Relaxed structures: In0.4375Ga0.5625As/In0.1875Al0.8125As on In0.125Ga0.875As(001)

Each layer is strained to the substrate's lattice, and an alloy is one quasirandom cell.

Bulk In0.4375Ga0.5625As, strained in its (001) plane (16 As, 9 Ga and 7 In atoms), relaxed in r2SCAN+rVV10:
32
Lattice="8.0681 0 0 0 8.0681 0 0 0 11.947" pbc="T T T"
Ga 4.072 4.066 0.811
In 8.031 4.073 0.796
Ga 4.075 8.028 0.817
In 8.034 8.026 0.794
As 2.116 4.139 2.243
As 2.107 7.963 2.265
As 5.949 4.033 2.357
As 5.967 8.067 2.378
In 2.062 2.03 3.76
Ga 5.996 2.031 3.771
Ga 2.069 6.037 3.752
Ga 6.005 6.037 3.761
As 0.002 5.97 5.091
As 7.961 2.11 5.202
As 4.037 6.05 5.223
As 4.135 2.011 5.333
Ga 4.062 4.066 6.666
Ga 8.025 4.077 6.65
Ga 4.073 8.03 6.674
In 8.032 8.038 6.671
As 2.019 4.035 8.002
As 2.126 0.003 8.098
As 6.031 4.139 8.123
As 5.942 7.968 8.218
In 2.088 2.044 9.68
In 5.99 2.042 9.687
In 2.078 6.027 9.675
Ga 5.991 6.032 9.679
As 7.965 6.048 11.073
As 0.008 2.017 11.195
As 4.14 6.034 11.292
As 4.039 2.023 11.415

Bulk In0.1875Al0.8125As, strained in its (001) plane (In0.1875Al0.8125As), relaxed in r2SCAN+rVV10:
{"group": "Pmm2", "cell": {"a": 8.068, "b": 8.068, "c": 11.552}, "sites": [["Al", "1a", 0, 0, 0.0627], ["Al", "1a", 0, 0, 0.563], ["Al", "1b", 0, 0.5, 0.0626], ["Al", "1b", 0, 0.5, 0.5625], ["Al", "1d", 0.5, 0.5, 0.062], ["Al", "4i", 0.244, 0.2522, 0.3104], ["Al", "4i", 0.2446, 0.2516, 0.8147], ["As", "2e", 0.2364, 0, 0.1929], ["As", "2e", 0.2381, 0, 0.6949], ["As", "2f", 0.2366, 0.5, 0.6931], ["As", "2f", 0.2485, 0.5, 0.1852], ["As", "2g", 0, 0.2499, 0.9414], ["As", "2g", 0, 0.2513, 0.4395], ["As", "2h", 0.5, 0.25, 0.4222], ["As", "2h", 0.5, 0.2619, 0.9302], ["In", "1c", 0.5, 0, 0.0626], ["In", "1c", 0.5, 0, 0.5628], ["In", "1d", 0.5, 0.5, 0.5627]]}

A superlattice of the two layers (20 Al, 48 As, 14 Ga and 14 In atoms), relaxed in r2SCAN:
96
Lattice="8.0681 0 0 0 8.0681 0 0 0 35.249" pbc="T T T"
Ga 4.052 4.048 0.763
In 8.043 4.048 0.755
Ga 4.054 8.047 0.768
In 8.046 8.051 0.752
As 2.115 4.116 2.221
As 2.105 7.985 2.241
As 5.961 0.005 2.319
As 5.945 4.03 2.299
Ga 5.993 2.032 3.732
Ga 2.068 6.037 3.709
Ga 6.003 6.039 3.71
In 2.06 2.029 3.756
As 8.066 5.975 5.055
As 7.95 2.11 5.181
As 4.039 6.051 5.186
As 4.142 2.012 5.311
Ga 4.062 4.07 6.643
Ga 8.021 4.083 6.624
Ga 4.075 8.028 6.652
In 8.031 8.037 6.653
As 2.017 4.039 7.983
As 2.128 0.003 8.083
As 6.03 4.143 8.106
As 5.942 7.969 8.203
In 2.092 2.047 9.67
In 5.993 2.045 9.676
In 2.079 6.028 9.667
Ga 5.991 6.034 9.668
As 7.964 6.048 11.067
As 0.01 2.018 11.191
As 4.143 6.036 11.287
As 4.044 2.026 11.414
In 8.028 4.075 12.744
In 8.032 8.025 12.74
Ga 4.076 4.07 12.764
Ga 4.079 8.027 12.769
As 2.116 4.15 14.19
As 2.107 7.952 14.21
As 5.952 4.038 14.321
As 5.969 8.063 14.339
In 2.06 2.028 15.684
Ga 5.995 2.029 15.735
Ga 2.07 6.038 15.719
Ga 6.005 6.038 15.742
As 0.008 5.958 17.078
As 7.98 2.112 17.151
As 4.031 6.05 17.211
As 4.111 2.013 17.283
Al 4.046 4.047 18.638
Al 8.051 4.052 18.628
In 8.055 8.049 18.639
Al 4.049 8.051 18.642
As 2.027 4.036 20.041
As 6.037 4.055 20.072
As 2.127 8.066 20.132
As 5.941 8.052 20.163
Al 2.065 2.035 21.495
Al 6.002 2.036 21.5
Al 2.066 6.033 21.5
Al 6.003 6.034 21.532
As 0.001 2.018 22.794
As 0.008 6.049 22.808
As 4.032 2.028 22.996
As 4.026 6.039 23.01
In 0.002 0.003 24.429
Al 4.031 0.002 24.433
In 0.002 4.03 24.431
Al 4.031 4.031 24.428
As 2.126 4.032 25.941
As 5.943 4.032 25.938
As 2.114 0 25.961
As 5.954 -0.001 25.958
Al 2.061 2.029 27.348
Al 6.008 2.029 27.348
Al 2.061 6.037 27.348
Al 6.008 6.037 27.348
As 0.002 2.111 28.684
As 0.001 5.955 28.688
As 4.033 2.015 28.811
As 4.034 6.051 28.816
In 0.004 0.001 30.222
Al 4.032 0.002 30.22
Al 0.004 4.03 30.21
Al 4.033 4.03 30.217
As 2.032 4.03 31.643
As 6.04 4.024 31.63
As 2.131 0.002 31.735
As 5.94 0.008 31.722
Al 2.067 2.035 33.103
Al 6.003 2.035 33.097
Al 2.069 6.031 33.091
Al 6.008 6.031 33.059
As 8.067 2.017 34.395
As 8.057 6.048 34.361
As 4.038 2.027 34.598
As 4.059 6.035 34.564
